Relaxed structures from a DFT study of Sb on S's site in free-standing monolayer 2H-MoS2

They can include metastable forms and reference structures, such as a clean host or a free molecule. Learned potentials proposed many of the starting structures, and made any amorphous part.

A slab (Mo36S71Sb, charge +2, net moment 1 μB), relaxed in r2SCAN+rVV10:
108
Lattice="19.0338 0 0 -9.5169 16.4837 0 0 0 19" pbc="T T F"
S 0 1.831 7.636
S 3.174 1.839 7.631
S 15.86 1.839 7.631
S -1.594 4.575 7.631
S 1.594 4.575 7.631
S -3.176 12.82 7.65
S -7.937 15.562 7.631
S 1.588 15.57 7.65
S 4.762 15.569 7.65
S 7.938 15.562 7.631
S 6.344 1.836 7.65
S 9.517 1.835 7.654
S 12.69 1.835 7.65
S 4.761 4.58 7.653
S 7.931 4.58 7.654
S 11.103 4.58 7.653
S 14.273 4.58 7.652
S -3.176 7.323 7.65
S 0 7.322 7.65
S 3.176 7.323 7.65
S 6.346 7.325 7.654
S 9.517 7.326 7.655
S 12.688 7.325 7.653
S -4.762 10.071 7.654
S -1.588 10.07 7.65
S 1.588 10.07 7.65
S 4.762 10.071 7.654
S 7.932 10.072 7.654
S 11.102 10.072 7.654
S -6.349 12.818 7.651
S 0 12.82 7.651
S 3.176 12.82 7.65
S 6.349 12.818 7.65
S 9.517 12.817 7.653
S -4.762 15.569 7.65
S -1.587 15.57 7.65
Mo 0 0.014 9.175
Mo 3.156 0.008 9.193
Mo 6.343 0.003 9.204
Mo 9.517 0.001 9.205
Mo 12.691 0.003 9.204
Mo 15.878 0.008 9.193
Mo -1.574 2.739 9.175
Mo 1.574 2.739 9.175
Mo 4.755 2.748 9.204
Mo 7.929 2.749 9.208
Mo 11.105 2.749 9.208
Mo 14.279 2.748 9.204
Mo 0 5.475 9.193
Mo 3.172 5.49 9.204
Mo 6.347 5.495 9.209
Mo 9.517 5.494 9.209
Mo 12.687 5.495 9.208
Mo 15.862 5.49 9.204
Mo -1.588 8.237 9.204
Mo 1.589 8.237 9.204
Mo 4.76 8.239 9.208
Mo 7.931 8.241 9.209
Mo 11.103 8.241 9.209
Mo 14.274 8.239 9.208
Mo -3.174 10.988 9.205
Mo 0 10.986 9.203
Mo 3.174 10.988 9.205
Mo 6.348 10.989 9.208
Mo 9.517 10.986 9.209
Mo 12.687 10.989 9.208
Mo -4.763 13.736 9.204
Mo -1.589 13.737 9.203
Mo 1.589 13.737 9.203
Mo 4.763 13.736 9.204
Mo 7.934 13.738 9.204
Mo 11.1 13.738 9.205
S 3.151 1.825 10.751
S 6.341 1.831 10.76
S 9.517 1.831 10.76
S 12.693 1.831 10.76
S 15.882 1.825 10.751
S -1.571 4.562 10.751
S 1.57 4.563 10.751
S 4.759 4.579 10.76
S 7.931 4.578 10.763
S 11.103 4.578 10.763
S 14.275 4.579 10.759
S -3.17 7.322 10.76
S 0 7.313 10.751
S 3.17 7.322 10.76
S 6.345 7.326 10.763
S 9.517 7.325 10.763
S 12.689 7.325 10.763
S -4.758 10.073 10.76
S -1.586 10.07 10.757
S 1.586 10.07 10.757
S 4.759 10.073 10.76
S 7.931 10.072 10.763
S 11.103 10.072 10.763
S -6.346 12.823 10.761
S -3.174 12.822 10.757
S 0 12.82 10.755
S 3.175 12.822 10.757
S 6.347 12.823 10.76
S 9.517 12.819 10.76
S -7.936 15.589 10.752
S -4.769 15.573 10.751
S -1.589 15.569 10.757
S 1.589 15.569 10.757
S 4.769 15.573 10.751
S 7.936 15.588 10.752
Sb -0.001 1.831 11.369

A slab (Mo36S71Sb, charge +1, net moment 2 μB), relaxed in r2SCAN+rVV10:
108
Lattice="19.0338 0 0 -9.5169 16.4837 0 0 0 19" pbc="T T F"
S 0.004 1.83 7.648
S 3.177 1.838 7.65
S 15.86 1.838 7.635
S -1.592 4.579 7.637
S 1.596 4.576 7.644
S -7.933 15.561 7.649
S 7.939 15.562 7.642
S 6.344 1.834 7.665
S 9.514 1.834 7.659
S 12.688 1.834 7.651
S 4.762 4.578 7.667
S 7.93 4.579 7.661
S 11.1 4.58 7.654
S 14.272 4.581 7.654
S -3.176 7.326 7.652
S 0.002 7.323 7.656
S 3.178 7.323 7.659
S 6.346 7.324 7.66
S 9.516 7.326 7.658
S 12.687 7.327 7.654
S -4.762 10.074 7.658
S -1.588 10.073 7.652
S 1.589 10.071 7.652
S 4.762 10.07 7.658
S 7.933 10.072 7.659
S 11.102 10.073 7.659
S -6.347 12.819 7.662
S -3.176 12.822 7.658
S -0.001 12.821 7.654
S 3.175 12.819 7.651
S 6.35 12.818 7.656
S 9.519 12.817 7.664
S -4.761 15.569 7.667
S -1.589 15.571 7.658
S 1.585 15.57 7.652
S 4.762 15.568 7.654
Mo 0.001 0.014 9.19
Mo 3.159 0.008 9.214
Mo 6.345 0.003 9.22
Mo 9.517 0 9.212
Mo 12.69 0.002 9.207
Mo 15.877 0.008 9.2
Mo -1.575 2.741 9.182
Mo 1.575 2.74 9.191
Mo 4.757 2.748 9.223
Mo 7.93 2.749 9.22
Mo 11.104 2.749 9.211
Mo 14.278 2.748 9.206
Mo -3.172 5.493 9.207
Mo 0 5.478 9.203
Mo 3.173 5.492 9.218
Mo 6.348 5.496 9.22
Mo 9.517 5.494 9.215
Mo 12.686 5.496 9.21
Mo -1.588 8.24 9.208
Mo 1.589 8.24 9.211
Mo 4.76 8.24 9.217
Mo 7.931 8.241 9.216
Mo 11.103 8.241 9.214
Mo 14.274 8.24 9.211
Mo -3.172 10.988 9.212
Mo 0.001 10.987 9.208
Mo 3.174 10.989 9.21
Mo 6.347 10.989 9.215
Mo 9.517 10.985 9.218
Mo 12.687 10.988 9.218
Mo -7.932 13.737 9.22
Mo -4.76 13.734 9.219
Mo -1.587 13.737 9.213
Mo 1.589 13.737 9.207
Mo 4.762 13.735 9.209
Mo 7.933 13.738 9.214
S 3.154 1.827 10.771
S 6.346 1.831 10.778
S 9.521 1.831 10.77
S 12.692 1.831 10.765
S 15.878 1.827 10.757
S -1.575 4.566 10.757
S 1.571 4.567 10.765
S 4.762 4.582 10.776
S 7.935 4.58 10.776
S 11.104 4.579 10.769
S 14.273 4.58 10.762
S -3.171 7.325 10.766
S -0.001 7.318 10.759
S 3.171 7.327 10.772
S 6.347 7.328 10.775
S 9.518 7.325 10.771
S 12.689 7.325 10.769
S -4.757 10.071 10.77
S -1.584 10.071 10.766
S 1.586 10.073 10.766
S 4.759 10.074 10.77
S 7.931 10.072 10.774
S 11.104 10.07 10.774
S -6.344 12.819 10.776
S -3.171 12.819 10.771
S 0.002 12.819 10.764
S 3.174 12.822 10.765
S 6.344 12.822 10.769
S 9.516 12.816 10.772
S -7.937 15.586 10.769
S -4.764 15.571 10.77
S -1.584 15.567 10.772
S 1.59 15.567 10.765
S 4.766 15.572 10.757
S 7.934 15.587 10.762
Sb -0.004 1.834 11.365

A slab (Mo36S71Sb, charge +1), relaxed in r2SCAN+rVV10:
108
Lattice="19.0338 0 0 -9.5169 16.4837 0 0 0 19" pbc="T T F"
S -1.608 4.594 7.634
S 1.608 4.594 7.634
S 0 1.81 7.666
S 3.15 1.839 7.691
S 6.329 1.84 7.716
S 9.517 1.838 7.717
S 12.706 1.84 7.716
S 15.885 1.839 7.692
S 4.763 4.568 7.699
S 7.93 4.569 7.706
S 11.105 4.569 7.706
S 14.271 4.568 7.699
S -3.181 7.336 7.666
S 0.001 7.342 7.658
S 3.182 7.335 7.667
S 6.349 7.314 7.684
S 9.517 7.309 7.69
S 12.686 7.314 7.684
S -4.758 10.072 7.674
S -1.587 10.087 7.666
S 1.589 10.087 7.666
S 4.759 10.072 7.674
S 7.929 10.059 7.675
S 11.105 10.059 7.674
S -6.339 12.812 7.674
S -3.169 12.83 7.681
S 0.001 12.837 7.685
S 3.171 12.83 7.682
S 6.34 12.812 7.675
S 9.517 12.8 7.668
S -7.925 15.552 7.67
S -4.76 15.575 7.698
S -1.589 15.584 7.704
S 1.591 15.584 7.704
S 4.762 15.575 7.699
S 7.926 15.553 7.671
Mo -1.515 2.802 9.191
Mo 1.516 2.8 9.19
Mo -3.165 5.505 9.228
Mo 0.001 5.486 9.197
Mo 3.166 5.505 9.228
Mo -4.759 8.241 9.232
Mo 4.76 8.241 9.233
Mo 7.931 8.235 9.24
Mo 11.104 8.235 9.24
Mo -1.59 8.252 9.218
Mo 1.591 8.252 9.218
Mo -3.172 10.993 9.23
Mo 0.001 10.993 9.228
Mo 3.173 10.993 9.231
Mo 6.346 10.981 9.231
Mo 9.517 10.972 9.229
Mo 12.689 10.981 9.23
Mo -4.761 13.732 9.239
Mo -1.588 13.741 9.246
Mo 1.589 13.741 9.247
Mo 4.762 13.733 9.24
Mo 7.934 13.717 9.226
Mo 11.101 13.716 9.225
Mo -6.376 16.46 9.242
Mo 6.377 16.461 9.243
Mo 9.518 16.46 9.24
Mo 6.336 0.004 9.263
Mo 9.518 0.004 9.265
Mo 12.7 0.005 9.264
Mo 4.731 2.75 9.268
Mo 7.923 2.748 9.273
Mo 11.111 2.748 9.273
Mo 14.303 2.75 9.268
Mo 6.343 5.495 9.254
Mo 9.517 5.488 9.26
Mo 12.692 5.495 9.254
S 3.072 1.824 10.777
S 6.324 1.832 10.824
S 9.517 1.832 10.826
S 12.711 1.832 10.824
S 15.964 1.825 10.777
S -1.56 4.607 10.777
S 1.561 4.606 10.776
S 4.743 4.591 10.804
S 7.925 4.584 10.82
S 11.109 4.584 10.82
S 14.292 4.591 10.804
S -3.165 7.34 10.783
S 0.001 7.324 10.761
S 3.166 7.339 10.784
S 6.341 7.332 10.8
S 9.517 7.328 10.803
S 12.694 7.332 10.8
S -4.757 10.073 10.787
S -1.584 10.075 10.782
S 1.585 10.075 10.782
S 4.758 10.073 10.788
S 7.93 10.068 10.79
S 11.105 10.068 10.79
S -6.347 12.809 10.788
S -3.175 12.817 10.795
S 0.001 12.817 10.795
S 3.176 12.817 10.796
S 6.349 12.809 10.789
S 9.518 12.798 10.782
S -7.936 15.534 10.799
S 7.938 15.535 10.8
S -4.774 15.561 10.801
S -1.591 15.565 10.814
S 1.592 15.565 10.814
S 4.776 15.562 10.802
Sb 0.004 1.766 11.366

A slab (Mo36S71Sb, net moment 1 μB), relaxed in r2SCAN+rVV10:
108
Lattice="19.0338 0 0 -9.5169 16.4837 0 0 0 19" pbc="T T F"
S 0.009 1.837 7.725
S 3.183 1.828 7.684
S 6.351 1.829 7.677
S 9.518 1.83 7.675
S 12.684 1.831 7.673
S 15.849 1.83 7.666
S -1.579 4.568 7.695
S 1.588 4.588 7.686
S 4.766 4.583 7.676
S 7.938 4.581 7.675
S 11.109 4.582 7.68
S 14.281 4.581 7.69
S -3.17 7.319 7.697
S -0.002 7.32 7.694
S 3.174 7.332 7.678
S 6.35 7.331 7.676
S 9.525 7.33 7.683
S 12.695 7.328 7.691
S -4.76 10.072 7.697
S -1.591 10.068 7.692
S 1.581 10.071 7.681
S 4.759 10.074 7.676
S 7.937 10.076 7.681
S 11.108 10.077 7.691
S -6.35 12.826 7.697
S -3.179 12.818 7.691
S -0.007 12.816 7.681
S 3.167 12.816 7.673
S 6.342 12.816 7.674
S 9.522 12.824 7.69
S -7.936 15.579 7.694
S -4.763 15.568 7.693
S -1.589 15.563 7.68
S 1.58 15.564 7.672
S 4.751 15.563 7.671
S 7.924 15.558 7.666
Mo 6.349 0 9.238
Mo 18.993 -0.001 9.23
Mo 7.936 2.748 9.231
Mo 11.102 2.746 9.232
Mo 14.269 2.74 9.233
Mo 17.425 2.711 9.232
Mo 4.772 2.752 9.232
Mo 3.184 5.503 9.233
Mo 6.353 5.499 9.23
Mo 9.521 5.496 9.235
Mo 12.69 5.493 9.243
Mo 1.589 8.244 9.239
Mo 4.762 8.245 9.232
Mo 7.934 8.244 9.235
Mo 11.106 8.243 9.245
Mo -3.173 10.988 9.249
Mo -0.001 10.987 9.241
Mo 3.171 10.988 9.232
Mo 6.344 10.989 9.233
Mo 9.517 10.991 9.243
Mo -4.76 13.738 9.25
Mo -1.588 13.735 9.24
Mo 1.583 13.734 9.231
Mo 4.753 13.731 9.228
Mo 7.922 13.734 9.234
Mo -0.001 16.481 9.231
Mo 3.165 16.481 9.227
Mo 6.34 16.481 9.228
Mo 3.179 0.017 9.25
Mo 1.616 2.762 9.255
Mo -3.168 5.486 9.251
Mo 0.017 5.49 9.252
Mo -4.756 8.239 9.252
Mo -1.585 8.239 9.251
Mo -6.345 10.992 9.253
Mo -7.935 13.745 9.251
S 3.199 1.841 10.808
S 6.354 1.834 10.79
S 9.518 1.83 10.787
S 12.682 1.824 10.787
S 15.845 1.81 10.797
S -1.568 4.548 10.797
S 1.607 4.594 10.808
S 4.771 4.586 10.786
S 7.935 4.58 10.788
S 11.102 4.575 10.793
S 14.273 4.57 10.797
S -3.168 7.319 10.808
S 0.007 7.328 10.801
S 3.18 7.332 10.791
S 6.348 7.328 10.788
S 9.517 7.325 10.794
S 12.688 7.323 10.803
S -4.758 10.073 10.807
S -1.583 10.074 10.803
S 1.589 10.075 10.794
S 4.758 10.074 10.788
S 7.928 10.074 10.793
S 11.1 10.074 10.803
S -6.348 12.828 10.807
S -3.17 12.822 10.802
S 0.002 12.821 10.793
S 3.169 12.819 10.786
S 6.336 12.818 10.788
S 9.509 12.823 10.797
S -7.946 15.6 10.796
S -4.752 15.572 10.8
S -1.583 15.569 10.793
S 1.584 15.565 10.786
S 4.75 15.563 10.781
S 7.906 15.567 10.796
Sb 0.034 1.852 11.334

A slab (Mo36S71Sb, charge +1, net moment 2 μB), relaxed in HSE06:
108
Lattice="18.902 0 0 -9.451 16.3696 0 0 0 19" pbc="T T F"
S 0 1.819 7.644
S 3.155 1.828 7.645
S 15.747 1.828 7.646
S -1.585 4.548 7.645
S 1.585 4.547 7.646
S -7.881 15.451 7.646
S 7.881 15.452 7.646
S 6.303 1.823 7.666
S 9.451 1.822 7.669
S 12.6 1.823 7.667
S 4.73 4.55 7.669
S 7.878 4.549 7.67
S 11.025 4.549 7.67
S 14.172 4.55 7.67
S -3.155 7.275 7.667
S 0 7.274 7.665
S 3.155 7.275 7.666
S 6.303 7.276 7.67
S 9.451 7.275 7.672
S 12.599 7.276 7.67
S -4.728 10.002 7.669
S -1.577 10.003 7.665
S 1.577 10.003 7.664
S 4.729 10.002 7.669
S 7.877 10.001 7.67
S 11.025 10.001 7.67
S -6.303 12.727 7.666
S -3.152 12.731 7.664
S 0 12.732 7.665
S 3.152 12.731 7.665
S 6.304 12.728 7.666
S 9.451 12.727 7.67
S -4.727 15.461 7.665
S -1.575 15.462 7.664
S 1.575 15.462 7.665
S 4.727 15.461 7.666
Mo 0 0.013 9.178
Mo 3.135 0.009 9.201
Mo 6.3 0.003 9.212
Mo 9.451 0.001 9.214
Mo 12.602 0.003 9.213
Mo 15.767 0.009 9.201
Mo -1.564 2.723 9.178
Mo 1.564 2.722 9.178
Mo 4.724 2.729 9.213
Mo 7.875 2.73 9.218
Mo 11.027 2.73 9.218
Mo 14.179 2.729 9.213
Mo 0 5.439 9.201
Mo -3.15 5.455 9.213
Mo 3.15 5.454 9.213
Mo 6.303 5.458 9.219
Mo 9.451 5.457 9.22
Mo 12.599 5.458 9.219
Mo -1.577 8.183 9.213
Mo 1.578 8.183 9.212
Mo 4.727 8.183 9.218
Mo 7.876 8.185 9.22
Mo 11.026 8.185 9.22
Mo 14.175 8.183 9.218
Mo -3.151 10.912 9.214
Mo 0 10.911 9.212
Mo 3.151 10.913 9.214
Mo 6.303 10.913 9.218
Mo 9.451 10.91 9.219
Mo 12.599 10.913 9.218
Mo -7.877 13.642 9.213
Mo -4.728 13.64 9.212
Mo -1.577 13.642 9.212
Mo 1.577 13.642 9.212
Mo 4.729 13.64 9.212
Mo 7.878 13.643 9.213
S 3.132 1.813 10.752
S 6.299 1.818 10.763
S 9.451 1.818 10.765
S 12.604 1.818 10.764
S 15.77 1.813 10.753
S -1.561 4.535 10.753
S 1.561 4.534 10.752
S 4.727 4.548 10.762
S 7.877 4.547 10.768
S 11.026 4.547 10.769
S 14.175 4.548 10.763
S -3.148 7.274 10.764
S 0 7.266 10.752
S 3.149 7.274 10.763
S 6.301 7.276 10.768
S 9.451 7.275 10.769
S 12.601 7.276 10.769
S -4.725 10.004 10.765
S -1.574 10.002 10.761
S 1.575 10.002 10.761
S 4.725 10.004 10.764
S 7.875 10.003 10.768
S 11.026 10.003 10.768
S -6.301 12.734 10.763
S -3.151 12.733 10.761
S 0 12.732 10.759
S 3.152 12.733 10.761
S 6.301 12.734 10.763
S 9.451 12.73 10.763
S -7.88 15.479 10.752
S -4.734 15.465 10.752
S -1.577 15.46 10.761
S 1.577 15.46 10.761
S 4.734 15.465 10.752
S 7.88 15.479 10.753
Sb 0.001 1.819 11.356

A slab (Mo36S71Sb, charge +1), relaxed in HSE06:
108
Lattice="18.902 0 0 -9.451 16.3696 0 0 0 19" pbc="T T F"
S -1.6 4.56 7.635
S 1.6 4.56 7.635
S 0 1.797 7.662
S 3.124 1.826 7.697
S 6.281 1.83 7.726
S 9.451 1.827 7.727
S 12.621 1.829 7.726
S 15.778 1.826 7.697
S 4.729 4.533 7.707
S 7.874 4.536 7.716
S 11.027 4.536 7.716
S 14.173 4.533 7.707
S -3.161 7.284 7.67
S 0 7.296 7.655
S 3.161 7.284 7.67
S 6.304 7.26 7.691
S 9.451 7.256 7.698
S 12.598 7.261 7.691
S -4.726 10.001 7.678
S -1.577 10.019 7.669
S 1.578 10.019 7.669
S 4.726 10.001 7.679
S 7.874 9.986 7.68
S 11.028 9.986 7.68
S -6.295 12.722 7.678
S -3.149 12.743 7.686
S 3.149 12.743 7.687
S 6.295 12.722 7.679
S 9.451 12.709 7.671
S 0 12.752 7.69
S -7.87 15.441 7.672
S 7.871 15.442 7.673
S -4.729 15.469 7.704
S -1.579 15.479 7.712
S 1.58 15.479 7.712
S 4.73 15.47 7.705
Mo -1.498 2.786 9.183
Mo 1.497 2.784 9.181
Mo -3.142 5.468 9.224
Mo 0 5.452 9.187
Mo 3.142 5.468 9.225
Mo -4.726 8.184 9.229
Mo -1.579 8.196 9.211
Mo 1.579 8.196 9.211
Mo 4.726 8.184 9.23
Mo 7.875 8.175 9.239
Mo 11.027 8.175 9.238
Mo -3.151 10.917 9.226
Mo 0 10.919 9.223
Mo 3.151 10.917 9.226
Mo 6.301 10.904 9.227
Mo 9.451 10.895 9.225
Mo 12.601 10.904 9.227
Mo -4.73 13.638 9.236
Mo -1.578 13.648 9.244
Mo 1.579 13.648 9.244
Mo 4.731 13.638 9.236
Mo 7.88 13.62 9.221
Mo 11.023 13.619 9.22
Mo -6.337 16.348 9.239
Mo 6.337 16.35 9.24
Mo 9.453 16.34 9.232
Mo 6.288 0.005 9.263
Mo 9.451 0.005 9.266
Mo 12.614 0.006 9.263
Mo 4.692 2.73 9.269
Mo 7.865 2.729 9.275
Mo 11.037 2.729 9.274
Mo 14.21 2.73 9.269
Mo 9.451 5.449 9.261
Mo 6.297 5.455 9.255
Mo 12.606 5.455 9.254
S 0 7.276 10.745
S 3.035 1.81 10.772
S 6.274 1.82 10.817
S 9.451 1.82 10.819
S 12.627 1.82 10.817
S 15.866 1.812 10.772
S -1.543 4.579 10.762
S 1.543 4.578 10.761
S 4.705 4.561 10.797
S 7.869 4.552 10.813
S 11.033 4.552 10.813
S 14.196 4.561 10.796
S -3.141 7.289 10.771
S 3.141 7.289 10.771
S 6.295 7.281 10.79
S 9.451 7.277 10.794
S 12.607 7.281 10.79
S -4.724 10.004 10.775
S -1.573 10.005 10.768
S 1.573 10.005 10.768
S 4.724 10.004 10.776
S 7.875 9.997 10.779
S 11.027 9.997 10.779
S -6.305 12.719 10.776
S -3.155 12.728 10.784
S 0 12.729 10.784
S 3.155 12.728 10.784
S 6.305 12.719 10.777
S 9.451 12.708 10.77
S -7.883 15.422 10.787
S 7.885 15.423 10.788
S -4.746 15.453 10.79
S -1.582 15.457 10.805
S 1.582 15.458 10.805
S 4.746 15.454 10.791
Sb 0.003 1.741 11.365

A slab (Mo36S71Sb, charge +1), relaxed in HSE06:
108
Lattice="18.902 0 0 -9.451 16.3696 0 0 0 19" pbc="T T F"
S 0.001 1.817 7.65
S -1.585 4.545 7.649
S 7.879 15.45 7.643
S -7.878 15.45 7.645
S 3.154 1.828 7.654
S 6.301 1.824 7.672
S 9.45 1.822 7.673
S 12.6 1.824 7.669
S 15.748 1.828 7.65
S 1.585 4.544 7.652
S 4.73 4.549 7.674
S 7.877 4.548 7.673
S 11.025 4.549 7.672
S 14.172 4.549 7.671
S -3.155 7.274 7.667
S 0 7.274 7.664
S 3.155 7.273 7.668
S 6.303 7.274 7.671
S 9.451 7.274 7.673
S 12.599 7.275 7.67
S -4.728 10.002 7.67
S -1.577 10.003 7.665
S 1.577 10.003 7.664
S 4.728 10.001 7.669
S 7.877 10 7.67
S 11.026 10.001 7.67
S -6.302 12.727 7.668
S -3.152 12.732 7.667
S 0 12.733 7.667
S 3.152 12.731 7.665
S 6.302 12.727 7.666
S 9.452 12.726 7.67
S -4.726 15.461 7.671
S -1.576 15.463 7.668
S 1.575 15.463 7.667
S 4.727 15.461 7.667
Mo 0 0.003 9.176
Mo 3.137 0.012 9.206
Mo 6.3 0.003 9.218
Mo 9.451 0.001 9.218
Mo 12.602 0.003 9.215
Mo 15.766 0.011 9.203
Mo -1.559 2.723 9.185
Mo 1.557 2.722 9.188
Mo 4.723 2.73 9.22
Mo 7.875 2.73 9.222
Mo 11.027 2.73 9.221
Mo 14.179 2.73 9.216
Mo 0 5.441 9.203
Mo -3.15 5.454 9.215
Mo 3.15 5.454 9.217
Mo 6.303 5.458 9.222
Mo 9.451 5.456 9.222
Mo 12.599 5.458 9.22
Mo -1.577 8.183 9.212
Mo 1.578 8.183 9.213
Mo 4.727 8.183 9.219
Mo 7.876 8.184 9.221
Mo 11.026 8.184 9.22
Mo 14.175 8.183 9.218
Mo -3.151 10.913 9.215
Mo 0 10.911 9.213
Mo 3.151 10.913 9.214
Mo 6.303 10.912 9.218
Mo 9.451 10.909 9.219
Mo 12.6 10.912 9.219
Mo -7.876 13.642 9.214
Mo -4.729 13.64 9.216
Mo -1.577 13.643 9.215
Mo 1.577 13.643 9.214
Mo 4.729 13.64 9.213
Mo 7.876 13.642 9.213
S 3.132 1.813 10.759
S 6.299 1.818 10.769
S 9.452 1.819 10.768
S 12.604 1.818 10.766
S 15.771 1.813 10.756
S -1.559 4.537 10.755
S 1.559 4.538 10.757
S 4.727 4.55 10.767
S 7.877 4.548 10.771
S 11.026 4.548 10.77
S 14.175 4.549 10.765
S -3.148 7.275 10.764
S 0 7.267 10.753
S 3.148 7.276 10.765
S 6.301 7.277 10.77
S 9.451 7.276 10.769
S 12.601 7.276 10.769
S -4.725 10.003 10.766
S -1.574 10.002 10.762
S 1.575 10.002 10.761
S 4.725 10.004 10.765
S 7.876 10.003 10.768
S 11.026 10.002 10.769
S -6.301 12.732 10.766
S -3.151 12.732 10.764
S 0.001 12.731 10.761
S 3.152 12.733 10.762
S 6.301 12.733 10.764
S 9.451 12.729 10.762
S -7.882 15.478 10.753
S -4.734 15.465 10.757
S -1.576 15.46 10.765
S 1.577 15.46 10.763
S 4.734 15.465 10.753
S 7.882 15.478 10.752
Sb 0.001 1.83 11.357

A slab (Mo36S71Sb, net moment 1 μB), relaxed in HSE06:
108
Lattice="18.902 0 0 -9.451 16.3696 0 0 0 19" pbc="T T F"
S 0.009 1.824 7.729
S 3.162 1.816 7.693
S 6.308 1.817 7.687
S 9.452 1.818 7.686
S 12.595 1.819 7.684
S 15.739 1.818 7.675
S -1.568 4.537 7.703
S 7.883 4.55 7.686
S 14.183 4.55 7.7
S 1.578 4.557 7.695
S 4.734 4.552 7.686
S 11.032 4.551 7.691
S -3.148 7.267 7.707
S -0.002 7.268 7.705
S 3.152 7.281 7.688
S 6.306 7.281 7.687
S 9.458 7.28 7.693
S 12.607 7.277 7.701
S -4.727 10.002 7.706
S -1.58 9.998 7.702
S 1.57 10.001 7.691
S 4.725 10.005 7.686
S 7.881 10.007 7.691
S 11.03 10.008 7.701
S -6.307 12.737 7.706
S -3.157 12.729 7.701
S -0.008 12.727 7.692
S 3.143 12.727 7.683
S 6.297 12.727 7.684
S 9.456 12.736 7.7
S -7.882 15.472 7.701
S -4.731 15.461 7.703
S -1.579 15.456 7.69
S 1.568 15.456 7.683
S 4.717 15.455 7.681
S 7.868 15.45 7.674
Mo 6.304 0.001 9.24
Mo 18.86 -0.001 9.228
Mo 4.74 2.733 9.233
Mo 7.881 2.729 9.234
Mo 11.026 2.728 9.235
Mo 14.17 2.721 9.235
Mo 17.304 2.692 9.23
Mo 3.162 5.465 9.235
Mo 6.309 5.461 9.233
Mo 9.455 5.458 9.237
Mo 12.603 5.456 9.245
Mo 1.577 8.186 9.242
Mo 4.729 8.188 9.235
Mo 7.88 8.188 9.237
Mo 11.029 8.187 9.246
Mo -0.002 10.911 9.243
Mo 3.148 10.912 9.235
Mo 6.3 10.913 9.235
Mo 9.451 10.915 9.245
Mo -1.578 13.64 9.242
Mo 1.571 13.639 9.233
Mo 4.719 13.636 9.23
Mo 7.866 13.64 9.235
Mo -0.002 16.368 9.234
Mo 3.143 16.367 9.229
Mo 6.295 16.367 9.228
Mo 3.155 0.017 9.251
Mo 1.606 2.744 9.254
Mo -3.145 5.448 9.253
Mo 0.017 5.45 9.253
Mo -4.723 8.182 9.253
Mo -1.575 8.181 9.252
Mo -6.302 10.917 9.253
Mo -3.151 10.912 9.251
Mo -4.728 13.643 9.251
Mo -7.88 13.651 9.252
S 3.179 1.829 10.801
S 6.31 1.822 10.784
S 9.452 1.817 10.782
S 12.595 1.812 10.781
S 15.736 1.796 10.789
S -1.557 4.515 10.792
S 7.881 4.549 10.782
S 11.025 4.544 10.786
S 14.174 4.538 10.791
S 1.599 4.563 10.801
S 4.739 4.554 10.779
S -3.147 7.268 10.801
S 0.007 7.276 10.794
S 3.158 7.281 10.785
S 6.304 7.278 10.782
S 9.451 7.276 10.788
S 12.6 7.272 10.796
S -4.726 10.004 10.8
S -1.573 10.003 10.796
S 1.577 10.005 10.788
S 4.725 10.005 10.782
S 7.873 10.005 10.787
S 11.023 10.005 10.796
S -6.305 12.739 10.8
S -3.149 12.734 10.796
S 0.001 12.732 10.787
S 3.147 12.731 10.78
S 6.291 12.73 10.781
S 9.443 12.735 10.79
S -7.893 15.493 10.79
S -4.721 15.466 10.792
S -1.573 15.461 10.787
S 1.572 15.458 10.78
S 4.717 15.455 10.774
S 7.849 15.459 10.787
Sb 0.036 1.84 11.326
